Relaxed structures: R-3m Tl2O(0001) on R-3m RbHoS2(11-20)

10 cells of Tl2O(0001) on 2 of RbHoS2(11-20), with [1-210] along [1-100]; the film is strained by +1.6% and −2.4% in the plane and +0.6% along its normal. The learned potential PET-MAD placed the film on the substrate, for up to three pairs of terminations. DFT then relaxed up to 6 Å on each side of the interface, with the rest of the substrate held and the rest of the film rigid, and the same atoms of each slab alone.

The interface (18 Ho, 40 O, 18 Rb, 36 S and 80 Tl atoms), relaxed in r2SCAN+rVV10:
192
Lattice="6.9671 0 0 -2.3224 15.2097 0 0 0 56" pbc="T T F"
Rb 0.001 0.001 7.074
Rb 2.323 7.606 7.074
S 2.493 2.395 7.357
S -0.166 5.215 7.358
S 4.816 10 7.357
S 2.157 12.82 7.358
Ho 4.647 3.806 7.775
Ho 0.002 11.411 7.775
Rb 3.485 0.001 9.33
Ho 1.162 3.805 9.289
Rb -1.16 7.606 9.33
Ho 3.485 11.409 9.289
S 5.857 2.247 9.47
S 3.435 5.362 9.469
S 1.212 9.852 9.47
S -1.21 12.967 9.469
S 2.33 2.349 11.443
S -0.005 5.257 11.444
S 4.652 9.954 11.443
S 2.317 12.861 11.444
Rb 0.004 -0.001 11.484
Ho 4.645 3.804 11.521
Rb 2.326 7.604 11.484
Ho 0.001 11.409 11.521
Rb 3.484 0 13.491
S 5.806 2.338 13.491
Ho 1.161 3.802 13.491
S 3.484 5.267 13.491
Rb -1.161 7.605 13.491
S 1.161 9.943 13.491
Ho 3.484 11.407 13.491
S -1.161 12.872 13.491
Rb 0 0 15.502
S 2.322 2.338 15.502
Ho 4.645 3.802 15.502
S 0 5.267 15.502
Rb 2.322 7.605 15.502
S 4.645 9.943 15.502
Ho 0 11.407 15.502
S 2.322 12.872 15.502
Rb 3.484 0 17.513
S 5.806 2.338 17.513
Ho 1.161 3.802 17.513
S 3.484 5.267 17.513
Rb -1.161 7.605 17.513
S 1.161 9.943 17.513
Ho 3.484 11.407 17.513
S -1.161 12.872 17.513
Rb 0.003 0.004 19.522
S 2.329 2.354 19.533
Ho 4.648 3.801 19.464
S 0.002 5.253 19.522
Rb 2.332 7.61 19.485
S 4.66 9.962 19.517
Ho 0.011 11.42 19.458
S 2.332 12.865 19.527
S 5.829 2.308 21.536
S 3.471 5.327 21.497
S 1.204 9.908 21.482
S -1.152 12.921 21.522
Rb 3.492 0.015 21.643
Ho 1.163 3.812 21.637
Rb -1.152 7.609 21.57
Ho 3.518 11.407 21.633
Ho 4.654 3.854 23.27
Ho 0.05 11.396 23.253
S -0.119 5.254 23.524
Rb 2.241 7.613 23.541
S 4.829 9.958 23.499
S 2.23 12.808 23.532
S 2.459 2.444 23.561
Rb -2.314 15.189 23.679
Tl 1.467 4.797 26.493
Tl -0.396 7.872 26.589
Tl 4.63 10.959 26.594
Tl 3.319 1.742 26.683
Tl 4.899 4.798 26.692
Tl 1.143 10.923 26.692
Tl 2.813 13.973 26.732
Tl -0.181 1.813 26.771
Tl 3.121 7.865 26.817
Tl -0.633 13.949 26.793
O -0.385 5.81 28.037
O 1.526 2.769 28.164
O 1.337 8.908 28.199
O 4.814 8.861 28.153
O 2.753 11.904 28.158
O -0.543 11.974 28.245
O 5.09 2.846 28.26
O 3.255 5.873 28.251
O 1.019 14.876 28.307
O 4.615 14.983 28.279
Tl 3.242 3.817 29.699
Tl -0.19 3.859 29.685
Tl 1.377 6.829 29.661
Tl 4.942 6.85 29.707
Tl -0.489 9.89 29.684
Tl 3.013 9.925 29.703
Tl 4.61 12.926 29.721
Tl 1.636 0.793 29.767
Tl 5.097 0.773 29.758
Tl 1.142 12.911 29.779
Tl 1.542 2.772 33.091
Tl 5.026 2.772 33.091
Tl -0.316 5.814 33.091
Tl 3.168 5.814 33.091
Tl 1.31 8.856 33.091
Tl 4.793 8.856 33.091
Tl -0.548 11.898 33.091
Tl 2.935 11.898 33.091
Tl 1.077 14.94 33.091
Tl 4.561 14.94 33.091
O 1.619 0.745 34.612
O 5.102 0.745 34.612
O -0.239 3.787 34.612
O 3.244 3.787 34.612
O 1.386 6.828 34.612
O 4.87 6.828 34.612
O -0.471 9.87 34.612
O 3.012 9.87 34.612
O 1.154 12.912 34.612
O 4.638 12.912 34.612
Tl -0.16 1.761 36.129
Tl 3.323 1.761 36.129
Tl 1.466 4.803 36.129
Tl 4.949 4.803 36.129
Tl -0.392 7.844 36.129
Tl 3.091 7.844 36.129
Tl 1.233 10.886 36.129
Tl 4.717 10.886 36.129
Tl -0.625 13.928 36.129
Tl 2.859 13.928 36.129
Tl 1.551 2.773 39.504
Tl 5.035 2.773 39.504
Tl -0.307 5.815 39.504
Tl 3.177 5.815 39.504
Tl 1.319 8.857 39.504
Tl 4.803 8.857 39.504
Tl -0.539 11.899 39.504
Tl 2.945 11.899 39.504
Tl 1.087 14.941 39.504
Tl 4.57 14.941 39.504
O 1.631 0.746 41.02
O 5.115 0.746 41.02
O -0.227 3.788 41.02
O 3.257 3.788 41.02
O 1.399 6.83 41.02
O 4.883 6.83 41.02
O -0.459 9.872 41.02
O 3.025 9.872 41.02
O 1.167 12.914 41.02
O 4.65 12.914 41.02
Tl -0.151 1.762 42.542
Tl 3.333 1.762 42.542
Tl 1.475 4.804 42.542
Tl 4.958 4.804 42.542
Tl -0.383 7.845 42.542
Tl 3.101 7.845 42.542
Tl 1.243 10.887 42.542
Tl 4.726 10.887 42.542
Tl -0.615 13.929 42.542
Tl 2.868 13.929 42.542
Tl 1.626 0.744 45.888
Tl 5.11 0.744 45.888
Tl -0.232 3.786 45.888
Tl 3.252 3.786 45.888
Tl 1.394 6.828 45.888
Tl 4.877 6.828 45.888
Tl -0.464 9.87 45.888
Tl 3.02 9.87 45.888
Tl 1.162 12.912 45.888
Tl 4.645 12.912 45.888
O -0.158 1.756 47.408
O 3.326 1.756 47.408
O 1.468 4.798 47.408
O 4.951 4.798 47.408
O -0.39 7.84 47.408
O 3.093 7.84 47.408
O 1.236 10.882 47.408
O 4.719 10.882 47.408
O -0.622 13.924 47.408
O 2.861 13.924 47.408
Tl 1.545 2.772 48.92
Tl 5.029 2.772 48.92
Tl -0.313 5.814 48.92
Tl 3.171 5.814 48.92
Tl 1.313 8.856 48.92
Tl 4.797 8.856 48.92
Tl -0.545 11.898 48.92
Tl 2.939 11.898 48.92
Tl 1.081 14.94 48.92
Tl 4.565 14.94 48.92

The strained slab of R-3m Tl2O(0001) alone (40 O and 80 Tl atoms), relaxed in r2SCAN+rVV10:
120
Lattice="6.9671 0 0 -2.3224 15.2097 0 0 0 35.84" pbc="T T F"
Tl -0.135 1.798 6.818
Tl 3.349 1.796 6.82
Tl 1.489 4.836 6.813
Tl 4.974 4.837 6.818
Tl -0.368 7.879 6.821
Tl 3.117 7.88 6.821
Tl 1.257 10.924 6.821
Tl 4.742 10.924 6.819
Tl -0.598 13.964 6.82
Tl 2.882 13.963 6.818
O 1.56 2.811 8.331
O 5.043 2.811 8.33
O -0.299 5.852 8.33
O 3.187 5.853 8.331
O 1.327 8.896 8.33
O 4.812 8.896 8.331
O -0.531 11.938 8.332
O 2.953 11.938 8.332
O 1.095 14.981 8.333
O 4.579 14.982 8.332
Tl 1.18 12.953 9.848
Tl 1.647 0.785 9.852
Tl 5.128 0.786 9.851
Tl -0.213 3.826 9.85
Tl 3.273 3.826 9.851
Tl 1.414 6.87 9.851
Tl 4.898 6.869 9.851
Tl -0.443 9.912 9.85
Tl 3.038 9.911 9.85
Tl 4.665 12.952 9.851
Tl 1.57 2.811 13.198
Tl 5.053 2.811 13.198
Tl -0.288 5.853 13.198
Tl 3.196 5.853 13.198
Tl 1.338 8.895 13.198
Tl 4.821 8.895 13.198
Tl -0.52 11.937 13.198
Tl 2.963 11.937 13.198
Tl 1.105 14.979 13.198
Tl 4.589 14.979 13.198
O 1.647 0.784 14.719
O 5.13 0.784 14.719
O -0.211 3.826 14.719
O 3.272 3.826 14.719
O 1.414 6.868 14.719
O 4.898 6.868 14.719
O -0.444 9.91 14.719
O 3.04 9.91 14.719
O 1.182 12.952 14.719
O 4.666 12.952 14.719
Tl -0.132 1.8 16.235
Tl 3.351 1.8 16.235
Tl 1.493 4.842 16.235
Tl 4.977 4.842 16.235
Tl -0.364 7.884 16.235
Tl 3.119 7.884 16.235
Tl 1.261 10.926 16.235
Tl 4.745 10.926 16.235
Tl -0.597 13.968 16.235
Tl 2.887 13.968 16.235
Tl 1.579 2.812 19.611
Tl 5.063 2.812 19.611
Tl -0.279 5.854 19.611
Tl 3.205 5.854 19.611
Tl 1.347 8.896 19.611
Tl 4.831 8.896 19.611
Tl -0.511 11.938 19.611
Tl 2.973 11.938 19.611
Tl 1.115 14.98 19.611
Tl 4.598 14.98 19.611
O 1.659 0.786 21.127
O 5.143 0.786 21.127
O -0.199 3.828 21.127
O 3.285 3.828 21.127
O 1.427 6.87 21.127
O 4.91 6.87 21.127
O -0.431 9.912 21.127
O 3.053 9.912 21.127
O 1.195 12.953 21.127
O 4.678 12.953 21.127
Tl -0.123 1.801 22.649
Tl 3.361 1.801 22.649
Tl 1.503 4.843 22.649
Tl 4.986 4.843 22.649
Tl -0.355 7.885 22.649
Tl 3.128 7.885 22.649
Tl 1.271 10.927 22.649
Tl 4.754 10.927 22.649
Tl -0.587 13.969 22.649
Tl 2.896 13.969 22.649
Tl 1.654 0.784 25.995
Tl 5.138 0.784 25.995
Tl -0.204 3.826 25.995
Tl 3.28 3.826 25.995
Tl 1.422 6.868 25.995
Tl 4.905 6.868 25.995
Tl -0.436 9.91 25.995
Tl 3.047 9.91 25.995
Tl 1.19 12.952 25.995
Tl 4.673 12.952 25.995
O -0.13 1.796 27.514
O 3.354 1.796 27.514
O 1.496 4.838 27.514
O 4.979 4.838 27.514
O -0.362 7.88 27.514
O 3.121 7.88 27.514
O 1.263 10.922 27.514
O 4.747 10.922 27.514
O -0.594 13.964 27.514
O 2.889 13.964 27.514
Tl 1.573 2.812 29.027
Tl 5.057 2.812 29.027
Tl -0.285 5.854 29.027
Tl 3.199 5.854 29.027
Tl 1.341 8.896 29.027
Tl 4.825 8.896 29.027
Tl -0.517 11.938 29.027
Tl 2.967 11.938 29.027
Tl 1.109 14.98 29.027
Tl 4.592 14.98 29.027

The interface (18 Ho, 40 O, 18 Rb, 36 S and 80 Tl atoms), relaxed in r2SCAN+rVV10:
192
Lattice="6.9671 0 0 -2.3224 15.2097 0 0 0 56" pbc="T T F"
Rb 0.001 0.001 6.991
Rb 2.323 7.606 6.991
S 2.493 2.395 7.275
S -0.166 5.215 7.275
S 4.816 10 7.275
S 2.157 12.82 7.275
Ho 4.647 3.806 7.692
Ho 0.002 11.411 7.692
Rb 3.485 0.001 9.247
Ho 1.162 3.805 9.207
Rb -1.16 7.606 9.247
Ho 3.485 11.409 9.207
S 5.857 2.247 9.387
S 3.435 5.362 9.387
S 1.212 9.852 9.387
S -1.21 12.967 9.387
Rb 0.004 -0.001 11.401
S 2.33 2.349 11.36
Ho 4.645 3.804 11.438
S -0.005 5.257 11.361
Rb 2.326 7.604 11.401
S 4.652 9.954 11.36
Ho 0.001 11.409 11.438
S 2.317 12.861 11.361
Rb 3.484 0 13.408
S 5.806 2.338 13.408
Ho 1.161 3.802 13.408
S 3.484 5.267 13.408
Rb -1.161 7.605 13.408
S 1.161 9.943 13.408
Ho 3.484 11.407 13.408
S -1.161 12.872 13.408
Rb 0 0 15.419
S 2.322 2.338 15.419
Ho 4.645 3.802 15.419
S 0 5.267 15.419
Rb 2.322 7.605 15.419
S 4.645 9.943 15.419
Ho 0 11.407 15.419
S 2.322 12.872 15.419
Rb 3.484 0 17.43
S 5.806 2.338 17.43
Ho 1.161 3.802 17.43
S 3.484 5.267 17.43
Rb -1.161 7.605 17.43
S 1.161 9.943 17.43
Ho 3.484 11.407 17.43
S -1.161 12.872 17.43
Rb 0.003 0.005 19.441
Ho 4.649 3.801 19.384
S 0.002 5.252 19.44
Rb 2.331 7.609 19.405
S 4.659 9.962 19.434
Ho 0.011 11.42 19.376
S 2.332 12.865 19.444
S 2.329 2.355 19.452
S 3.473 5.327 21.419
S 1.204 9.908 21.402
S -1.152 12.92 21.44
S 5.83 2.309 21.458
Rb -1.151 7.608 21.489
Rb 3.493 0.016 21.564
Ho 1.164 3.813 21.559
Ho 3.517 11.408 21.552
Ho 4.656 3.854 23.194
Ho 0.049 11.396 23.174
S -0.116 5.254 23.446
S 4.828 9.958 23.414
S 2.228 12.81 23.45
S 2.46 2.445 23.484
Rb 2.246 7.618 23.469
Rb -2.307 15.185 23.603
Tl 1.513 4.78 26.416
Tl -0.349 7.852 26.516
Tl 4.68 10.938 26.531
Tl 3.369 1.721 26.608
Tl 4.942 4.777 26.618
Tl 1.191 10.903 26.619
Tl -0.13 1.791 26.7
Tl 3.17 7.842 26.742
Tl -0.586 13.93 26.721
Tl 2.863 13.951 26.661
O -0.348 5.797 27.957
O 1.58 2.76 28.086
O 4.86 8.848 28.083
O 1.384 8.889 28.13
O 2.801 11.888 28.088
O 5.138 2.833 28.187
O 3.298 5.86 28.19
O -0.493 11.959 28.178
O 1.069 14.863 28.238
O 4.663 14.968 28.219
Tl -0.139 3.843 29.607
Tl 3.291 3.798 29.623
Tl 1.424 6.81 29.586
Tl 4.991 6.831 29.634
Tl -0.438 9.868 29.61
Tl 3.062 9.903 29.628
Tl 1.688 0.776 29.695
Tl 5.147 0.757 29.685
Tl 1.191 12.891 29.707
Tl 4.659 12.907 29.651
Tl 0.043 1.861 33.069
Tl 3.526 1.861 33.069
Tl 1.668 4.903 33.069
Tl 5.152 4.903 33.069
Tl -0.19 7.945 33.069
Tl 3.294 7.945 33.069
Tl 1.436 10.987 33.069
Tl 4.92 10.987 33.069
Tl -0.422 14.029 33.069
Tl 3.062 14.029 33.069
O 1.748 2.876 34.584
O 5.232 2.876 34.584
O -0.11 5.918 34.584
O 3.374 5.918 34.584
O 1.516 8.96 34.584
O 5 8.96 34.584
O -0.342 12.002 34.584
O 3.142 12.002 34.584
O -2.2 15.044 34.584
O 1.284 15.044 34.584
Tl 1.824 0.85 36.106
Tl 5.308 0.85 36.106
Tl -0.034 3.892 36.106
Tl 3.45 3.892 36.106
Tl 1.592 6.934 36.106
Tl 5.075 6.934 36.106
Tl -0.266 9.976 36.106
Tl 3.218 9.976 36.106
Tl 1.36 13.018 36.106
Tl 4.843 13.018 36.106
Tl 1.736 2.874 39.464
Tl 5.22 2.874 39.464
Tl -0.122 5.916 39.464
Tl 3.362 5.916 39.464
Tl 1.504 8.958 39.464
Tl 4.988 8.958 39.464
Tl -0.354 12 39.464
Tl 3.13 12 39.464
Tl -2.212 15.042 39.464
Tl 1.272 15.042 39.464
O 1.813 0.847 40.985
O 5.297 0.847 40.985
O -0.045 3.889 40.985
O 3.439 3.889 40.985
O 1.581 6.931 40.985
O 5.064 6.931 40.985
O -0.277 9.973 40.985
O 3.206 9.973 40.985
O 1.349 13.015 40.985
O 4.832 13.015 40.985
Tl 0.034 1.863 42.502
Tl 3.518 1.863 42.502
Tl 1.66 4.905 42.502
Tl 5.144 4.905 42.502
Tl -0.198 7.947 42.502
Tl 3.286 7.947 42.502
Tl 1.428 10.989 42.502
Tl 4.911 10.989 42.502
Tl -0.43 14.03 42.502
Tl 3.053 14.03 42.502
Tl 1.826 2.904 45.937
Tl 5.31 2.904 45.937
Tl -0.032 5.946 45.937
Tl 3.452 5.946 45.937
Tl 1.594 8.988 45.937
Tl 5.077 8.988 45.937
Tl -0.264 12.029 45.937
Tl 3.219 12.029 45.937
Tl -2.122 15.071 45.937
Tl 1.362 15.071 45.937
O 1.899 0.873 47.46
O 5.382 0.873 47.46
O 0.041 3.915 47.46
O 3.524 3.915 47.46
O 1.667 6.957 47.46
O 5.15 6.957 47.46
O -0.191 9.999 47.46
O 3.292 9.999 47.46
O 1.434 13.041 47.46
O 4.918 13.041 47.46
Tl 0.118 1.889 48.971
Tl 3.601 1.889 48.971
Tl 1.743 4.931 48.971
Tl 5.227 4.931 48.971
Tl -0.115 7.973 48.971
Tl 3.369 7.973 48.971
Tl 1.511 11.015 48.971
Tl 4.995 11.015 48.971
Tl -0.347 14.057 48.971
Tl 3.137 14.057 48.971

The strained slab of R-3m Tl2O(0001) alone (40 O and 80 Tl atoms), relaxed in r2SCAN+rVV10:
120
Lattice="6.9671 0 0 -2.3224 15.2097 0 0 0 35.84" pbc="T T F"
Tl -0.081 1.782 6.73
Tl 3.403 1.782 6.731
Tl 1.545 4.824 6.73
Tl 5.028 4.824 6.731
Tl -0.313 7.866 6.731
Tl 3.17 7.866 6.73
Tl 1.312 10.907 6.73
Tl 4.796 10.908 6.731
Tl -0.545 13.949 6.731
Tl 2.939 13.949 6.732
O 1.621 2.792 8.249
O 5.105 2.792 8.249
O -0.468 11.919 8.25
O 1.156 14.959 8.25
O 4.641 14.96 8.249
O -0.236 5.834 8.25
O 3.246 5.835 8.25
O 1.39 8.877 8.251
O 4.872 8.877 8.251
O 3.014 11.917 8.251
Tl 1.706 0.758 9.761
Tl 5.189 0.758 9.761
Tl -0.152 3.8 9.761
Tl 3.331 3.8 9.761
Tl 1.473 6.842 9.762
Tl 4.957 6.842 9.761
Tl -0.385 9.884 9.761
Tl 3.099 9.884 9.762
Tl 1.241 12.926 9.762
Tl 4.725 12.926 9.76
Tl 0.025 1.812 13.203
Tl 3.509 1.812 13.203
Tl 1.651 4.854 13.203
Tl 5.135 4.854 13.203
Tl -0.207 7.896 13.203
Tl 3.277 7.896 13.203
Tl 1.419 10.938 13.203
Tl 4.902 10.938 13.203
Tl -0.439 13.98 13.203
Tl 3.044 13.98 13.203
O 1.731 2.827 14.719
O 5.214 2.827 14.719
O -0.127 5.869 14.719
O 3.356 5.869 14.719
O 1.498 8.911 14.719
O 4.982 8.911 14.719
O -0.359 11.953 14.719
O 3.124 11.953 14.719
O -2.217 14.995 14.719
O 1.266 14.995 14.719
Tl 1.807 0.801 16.241
Tl 5.29 0.801 16.241
Tl -0.051 3.843 16.241
Tl 3.432 3.843 16.241
Tl 1.574 6.885 16.241
Tl 5.058 6.885 16.241
Tl -0.283 9.927 16.241
Tl 3.2 9.927 16.241
Tl 1.342 12.969 16.241
Tl 4.826 12.969 16.241
Tl 1.719 2.825 19.598
Tl 5.203 2.825 19.598
Tl -0.139 5.867 19.598
Tl 3.345 5.867 19.598
Tl 1.487 8.909 19.598
Tl 4.97 8.909 19.598
Tl -0.371 11.951 19.598
Tl 3.112 11.951 19.598
Tl -2.229 14.993 19.598
Tl 1.254 14.993 19.598
O 1.796 0.798 21.119
O 5.279 0.798 21.119
O -0.062 3.84 21.119
O 3.421 3.84 21.119
O 1.563 6.882 21.119
O 5.047 6.882 21.119
O -0.294 9.924 21.119
O 3.189 9.924 21.119
O 1.331 12.966 21.119
O 4.815 12.966 21.119
Tl 0.017 1.814 22.636
Tl 3.5 1.814 22.636
Tl 1.643 4.856 22.636
Tl 5.126 4.856 22.636
Tl -0.215 7.898 22.636
Tl 3.268 7.898 22.636
Tl 1.41 10.94 22.636
Tl 4.894 10.94 22.636
Tl -0.448 13.982 22.636
Tl 3.036 13.982 22.636
Tl 1.809 2.855 26.071
Tl 5.292 2.855 26.071
Tl -0.049 5.897 26.071
Tl 3.434 5.897 26.071
Tl 1.576 8.939 26.071
Tl 5.06 8.939 26.071
Tl -0.281 11.98 26.071
Tl 3.202 11.98 26.071
Tl -2.139 15.022 26.071
Tl 1.344 15.022 26.071
O 1.881 0.825 27.594
O 5.365 0.825 27.594
O 0.023 3.866 27.594
O 3.507 3.866 27.594
O 1.649 6.908 27.594
O 5.133 6.908 27.594
O -0.209 9.95 27.594
O 3.275 9.95 27.594
O 1.417 12.992 27.594
O 4.9 12.992 27.594
Tl 0.1 1.84 29.106
Tl 3.584 1.84 29.106
Tl 1.726 4.882 29.106
Tl 5.21 4.882 29.106
Tl -0.132 7.924 29.106
Tl 3.352 7.924 29.106
Tl 1.494 10.966 29.106
Tl 4.977 10.966 29.106
Tl -0.364 14.008 29.106
Tl 3.119 14.008 29.106
